Relaxed surfaces of V2MoRu (Fm-3m)

Miller indices refer to the conventional cell with roughly a = 6.0 Å. A slab's termination, or an adsorbate's site, needn't be the most stable one. Unless it was free, the lattice is the bulk crystal's, which may come from another functional.

A (110) slab (7 Mo, 7 Ru and 14 V atoms), relaxed in PBEsol:
28
Lattice="4.2428 0 0 0 6.0002 0 0 0 27.3084" pbc="T T F"
Mo 0 0 7.338
V 2.121 1.5 7.39
Ru 0 3 7.403
V 2.121 4.5 7.39
Ru 2.121 0 9.41
V 0 1.487 9.392
Mo 2.121 3 9.42
V 0 4.514 9.392
Mo 0 0 11.534
V 2.121 1.504 11.54
Ru 0 3 11.531
V 2.121 4.497 11.54
Ru 2.121 0 13.654
V 0 1.5 13.654
Mo 2.121 3 13.654
V 0 4.5 13.654
Mo 0 0 15.774
V 2.121 1.504 15.769
Ru 0 3 15.778
V 2.121 4.497 15.769
Ru 2.121 0 17.899
V 0 1.487 17.917
Mo 2.121 3 17.888
V 0 4.514 17.917
V 2.121 1.5 19.919
Ru 0 3 19.906
V 2.121 4.5 19.919
Mo 0 0 19.97

A (211) slab (9 Mo, 9 Ru and 18 V atoms), relaxed in PBEsol:
36
Lattice="4.2428 0 0 0 10.3927 0 0 0 24.3784" pbc="T T F"
Mo 2.121 3.5 7.408
V 2.121 0.99 7.454
V 2.121 6.062 7.48
Ru 2.121 8.654 7.507
Mo 0 0.052 8.481
V 0 2.631 8.531
Ru 0 5.231 8.498
V 0 7.804 8.462
Ru 2.121 1.71 9.744
V 2.121 4.257 9.719
Mo 2.121 6.892 9.738
V 2.121 9.519 9.709
V 0 6.021 10.949
Ru 0 8.65 10.918
V 0 0.846 10.955
Mo 0 3.44 10.975
Mo 2.121 0 12.189
V 2.121 2.608 12.212
Ru 2.121 5.196 12.189
V 2.121 7.785 12.166
V 0 4.372 13.429
Mo 0 6.952 13.403
V 0 9.546 13.424
Ru 0 1.743 13.46
Mo 2.121 3.501 14.64
Ru 2.121 8.682 14.634
V 2.121 0.873 14.669
V 2.121 6.136 14.659
V 0 7.762 15.847
V 0 2.589 15.916
Ru 0 5.162 15.88
Mo 0 10.341 15.897
Ru 2.121 1.738 16.872
V 2.121 4.33 16.899
V 2.121 9.403 16.924
Mo 2.121 6.893 16.97

A (310) slab (11 Mo, 11 Ru and 22 V atoms), relaxed in PBEsol:
44
Lattice="6.0002 0 0 0 9.4872 0 0 0 24.0672" pbc="T T F"
V 1.485 1.758 7.48
V 4.515 1.758 7.48
Ru 0 6.535 7.467
Mo 3 6.71 7.47
Mo 0 0.02 8.201
V 1.5 4.833 8.244
V 4.5 4.833 8.244
Ru 3 0.056 8.267
Mo 3 2.858 9.138
Ru 0 2.86 9.152
V 1.523 7.6 9.187
V 4.477 7.6 9.187
Mo 0 5.681 10.143
Ru 3 5.681 10.138
V 1.491 0.939 10.158
V 4.51 0.939 10.158
V 1.505 3.775 11.081
V 4.495 3.775 11.081
Ru 0 8.524 11.094
Mo 3 8.532 11.099
Mo 0 1.897 12.034
Ru 3 1.897 12.034
V 1.492 6.641 12.034
V 4.508 6.641 12.034
V 1.505 0.02 12.987
V 4.495 0.02 12.987
Ru 0 4.758 12.974
Mo 3 4.75 12.968
V 1.491 2.855 13.909
V 4.51 2.855 13.909
Mo 0 7.601 13.925
Ru 3 7.601 13.929
Ru 0 0.935 14.915
Mo 3 0.937 14.929
V 1.523 5.682 14.88
V 4.477 5.682 14.88
Ru 3 3.739 15.8
V 1.5 8.449 15.823
V 4.5 8.449 15.823
Mo 0 3.775 15.866
V 1.485 2.037 16.587
V 4.515 2.037 16.587
Mo 3 6.572 16.597
Ru 0 6.748 16.6

A (311) slab (14 Mo, 14 Ru and 28 V atoms), relaxed in PBEsol:
56
Lattice="4.2428 0 0 0 14.0718 0 0 0 27.244" pbc="T T F"
Ru 0 1.305 7.542
V 2.121 5.636 7.945
V 0 12.897 7.962
Mo 2.121 3.266 8.259
Mo 0 10.287 8.285
V 2.121 0.685 8.642
V 0 7.825 8.758
Ru 0 5.138 9.074
Ru 2.121 12.227 9.074
V 0 2.608 9.529
V 2.121 9.643 9.517
Mo 2.121 7.037 9.962
Mo 0 14.054 10.042
V 0 11.432 10.428
V 2.121 4.42 10.482
Ru 2.121 1.901 10.909
Ru 0 8.93 10.906
V 0 6.367 11.351
V 2.121 13.395 11.368
Mo 0 3.839 11.816
Mo 2.121 10.86 11.809
V 0 1.289 12.282
V 2.121 8.312 12.272
Ru 2.121 5.764 12.711
Ru 0 12.786 12.734
V 2.121 3.205 13.198
V 0 10.234 13.188
Mo 2.121 0.64 13.622
Mo 0 7.676 13.622
V 2.121 12.146 14.046
V 0 5.117 14.056
Ru 0 2.565 14.51
Ru 2.121 9.587 14.533
V 2.121 7.039 14.972
V 0 14.062 14.962
Mo 2.121 4.491 15.435
Mo 0 11.512 15.428
V 2.121 1.956 15.876
V 0 8.984 15.893
Ru 0 6.421 16.338
Ru 2.121 13.45 16.335
V 0 3.919 16.816
V 2.121 10.931 16.762
Mo 0 1.298 17.202
Mo 2.121 8.314 17.282
V 2.121 5.708 17.727
V 0 12.743 17.715
Ru 2.121 3.124 18.17
Ru 0 10.213 18.17
V 0 7.526 18.486
V 2.121 0.594 18.602
Mo 0 5.064 18.959
Mo 2.121 12.085 18.985
V 0 2.454 19.282
V 2.121 9.715 19.299
Ru 0 14.046 19.702

A (531) slab (22 Mo, 22 Ru and 44 V atoms), relaxed in PBEsol:
88
Lattice="7.3488 0 0 2.4496 14.492 0 0 0 25.7365" pbc="T T F"
Ru 2.492 9.546 7.513
V 3.755 3.135 7.792
V 4.832 10.355 7.782
Mo 6.081 3.951 7.931
Mo 7.412 11.215 7.911
V 1.176 4.815 8.221
V 2.397 12.002 8.192
Ru 3.642 5.592 8.418
Ru 4.875 12.782 8.416
V 6.065 6.437 8.617
V 7.308 13.656 8.608
Mo 8.518 7.223 8.792
Mo 9.754 14.479 8.815
V 3.644 8.052 9.007
V 2.415 0.774 9.093
Ru 4.869 1.645 9.296
Ru 6.093 8.906 9.306
V 7.298 2.452 9.554
V 8.522 9.706 9.555
Mo 2.448 3.292 9.805
Mo 3.675 10.553 9.869
V 4.962 4.165 10.081
V 6.173 11.409 10.081
Ru 7.36 4.976 10.34
Ru 8.578 12.222 10.358
V 2.475 5.798 10.578
V 3.681 13.054 10.584
Mo 4.918 6.639 10.831
Mo 6.134 13.884 10.831
V 6.164 0.197 11.073
V 7.383 7.43 11.083
Ru 1.24 1.036 11.333
Ru 2.465 8.269 11.324
V 3.712 1.876 11.588
V 4.934 9.112 11.6
Mo 6.143 2.691 11.852
Mo 7.362 9.938 11.862
V 1.236 3.518 12.104
V 2.459 10.764 12.12
Ru 3.673 4.343 12.359
Ru 4.904 11.599 12.36
V 6.115 5.17 12.646
V 7.343 12.424 12.642
Mo 1.224 6.001 12.866
Mo 2.451 13.253 12.87
V 3.68 6.83 13.094
V 4.908 14.084 13.091
Ru 4.9 0.419 13.378
Ru 6.119 7.655 13.376
V 7.337 1.244 13.632
V 8.564 8.489 13.616
Mo 2.431 2.071 13.885
Mo 3.661 9.316 13.874
V 4.861 2.886 14.149
V 6.089 10.141 14.136
Ru 7.334 3.726 14.403
Ru 8.559 10.984 14.413
V 2.409 4.564 14.664
V 3.64 11.824 14.654
Mo 4.889 5.37 14.905
Mo 6.105 12.615 14.905
V 7.342 6.199 15.153
V 8.548 13.455 15.159
Ru 2.445 7.032 15.378
Ru 3.664 14.277 15.396
V 3.611 0.596 15.656
V 4.85 7.845 15.656
Mo 6.126 1.47 15.932
Mo 7.348 8.701 15.867
V 1.275 2.31 16.183
V 2.502 9.547 16.181
Ru 3.705 3.116 16.44
Ru 4.93 10.347 16.431
V 6.158 3.987 16.644
V 7.379 11.202 16.73
Mo 1.269 4.775 16.921
Mo 2.505 12.031 16.944
V 3.715 5.598 17.128
V 4.958 12.816 17.12
Ru 6.148 6.472 17.32
Ru 7.381 13.662 17.319
V 1.277 7.251 17.544
V 2.499 14.438 17.516
Mo 2.493 0.811 17.805
Mo 3.611 8.039 17.825
V 4.819 1.626 17.945
V 6.191 8.899 17.954
Ru 8.531 9.708 18.224

A (531) slab (11 Mo, 11 Ru and 22 V atoms), relaxed in PBEsol with the first 16 atoms held:
44
Lattice="7.3488 0 0 -1.2248 7.246 0 0 0 25.4829" pbc="T T F"
Mo 0 3.727 10.84
V 6.124 6.004 11.093
Ru 6.124 1.035 11.347
V 4.899 3.312 11.6
Mo 3.674 5.59 11.854
V 3.674 0.621 12.108
Ru 2.45 2.898 12.361
V 1.225 5.176 12.615
Mo 1.225 0.207 12.868
V 0 2.484 13.122
Ru 6.124 4.762 13.375
V 4.899 7.039 13.629
Mo 4.899 2.07 13.882
V 3.674 4.348 14.136
Ru 2.45 6.625 14.39
V 2.45 1.656 14.643
Ru 4.876 0.857 7.51
V 3.699 3.016 7.784
Mo 2.405 5.413 7.909
V 2.456 0.352 8.184
Ru 1.268 2.638 8.411
V 0.016 4.927 8.62
Mo -1.215 7.192 8.802
V 6.164 2.246 9.014
Ru 4.905 4.496 9.303
V 3.707 6.769 9.55
Mo 3.679 1.847 9.867
V 2.424 4.173 10.068
Ru 1.213 6.409 10.348
V 1.201 1.443 10.58
Mo 1.24 3.946 14.897
V 0 6.213 15.136
Ru 0.014 1.247 15.389
V 6.153 3.484 15.65
Mo 4.876 5.811 15.927
V 4.861 0.887 16.16
Ru 3.653 3.145 16.436
V 2.394 5.433 16.638
Mo 2.418 0.486 16.918
V 1.231 2.774 17.12
Ru -0.021 5.002 17.31
V 0.054 0.062 17.501
Mo 6.124 2.328 17.795
V 4.96 4.496 17.948

A (311) slab (7 Mo, 7 Ru and 14 V atoms), relaxed in PBEsol with the first 10 atoms held:
28
Lattice="4.2428 0 0 -2.1214 7.0359 0 0 0 26.7917" pbc="T T F"
V 0 6.396 11.361
Mo 0 3.838 11.813
V 0 1.279 12.265
Ru 2.121 5.757 12.717
V 2.121 3.198 13.17
Mo 2.121 0.64 13.622
V 0 5.117 14.074
Ru 0 2.559 14.527
V 0 0 14.979
Mo 2.121 4.477 15.431
Ru 0 1.26 7.501
V 2.121 5.843 7.949
Mo 2.121 3.22 8.25
V 2.121 0.721 8.624
Ru 0 5.166 9.065
V 0 2.618 9.499
Mo 2.121 7.023 10.025
V 2.121 4.427 10.45
Ru 2.121 1.909 10.904
V 2.121 1.956 15.874
Ru 0 6.414 16.344
V 0 3.912 16.793
Mo 0 1.271 17.265
V 2.121 5.68 17.728
Ru 2.121 3.145 18.164
V 2.121 0.512 18.467
Mo 0 5.015 18.97
V 0 2.593 19.269
